Relaxed point defects in GaGePt2Se8 (C2/m)

Each is one defect in a periodic cell, named by the atoms that it adds and removes. Nearby atoms may have rearranged, and its site needn't be the most stable one. Unless it was free, the lattice is the bulk crystal's, which may come from another functional.

One Se vacancy (Ga5Ge5Pt10Se39), relaxed in r2SCAN+D4:
59
Lattice="6.2069 9.3136 0.1121 0 -18.6272 0 -18.389 -18.6272 -11.4285" pbc="T T T"
Ga -18.176 -18.471 -11.423
Ga -12.247 -20.602 -11.3
Ga -12.287 -16.589 -11.305
Se -14.398 -29.902 -11.153
Se -14.042 -26.322 -11.074
Se -13.847 -22.431 -11.098
Se -13.709 -18.639 -11.091
Se -13.991 -14.874 -11.084
Se -12.246 -28.034 -8.756
Se -12.14 -24.304 -8.798
Se -12.065 -20.512 -8.751
Se -12.101 -16.739 -8.761
Se -12.234 -13.015 -8.797
Pt -13.756 -22.396 -8.585
Pt -13.733 -18.639 -8.588
Pt -7.789 -20.545 -8.501
Pt -7.661 -16.829 -8.451
Pt -7.639 -5.596 -8.466
Se -9.272 -14.908 -8.257
Se -9.205 -11.203 -8.319
Se -9.255 -7.5 -8.305
Se -9.387 -22.423 -8.222
Se -9.394 -18.635 -8.239
Se -7.451 -24.21 -5.979
Se -7.488 -20.51 -6.028
Se -7.453 -16.802 -5.972
Se -7.4 -13.06 -5.99
Se -7.414 -9.305 -5.989
Ge -9.179 -26.063 -5.793
Ge -9.145 -11.2 -5.812
Ge -9.173 -14.911 -5.708
Ge -3.034 -13.057 -5.588
Ge -3.037 -9.324 -5.593
Se -4.759 -18.655 -5.472
Se -4.778 -14.927 -5.375
Se -4.786 -11.181 -5.34
Se -4.748 -7.425 -5.32
Se -4.717 -3.733 -5.29
Se -2.837 -1.757 -3.168
Se -2.924 -16.78 -3.135
Se -2.939 -13.038 -3.068
Se -2.912 -9.336 -3.064
Se -2.807 -5.576 -3.057
Pt -4.544 -18.614 -3.017
Pt -4.589 -14.923 -2.887
Pt -4.409 -22.272 -2.813
Pt -4.519 -7.417 -2.841
Pt 1.586 -1.864 -2.742
Se -0.075 -3.744 -2.555
Se 0.081 -14.827 -2.476
Se 0.075 -11.148 -2.52
Se 0.005 -7.509 -2.534
Se -0.032 0.044 -2.534
Se 1.784 -5.659 -0.269
Se 2.067 -12.681 -0.175
Se 1.613 -1.878 -0.23
Se 1.844 1.944 -0.217
Ga 0.006 -3.816 -0.014
Ga 5.987 -5.87 0.108
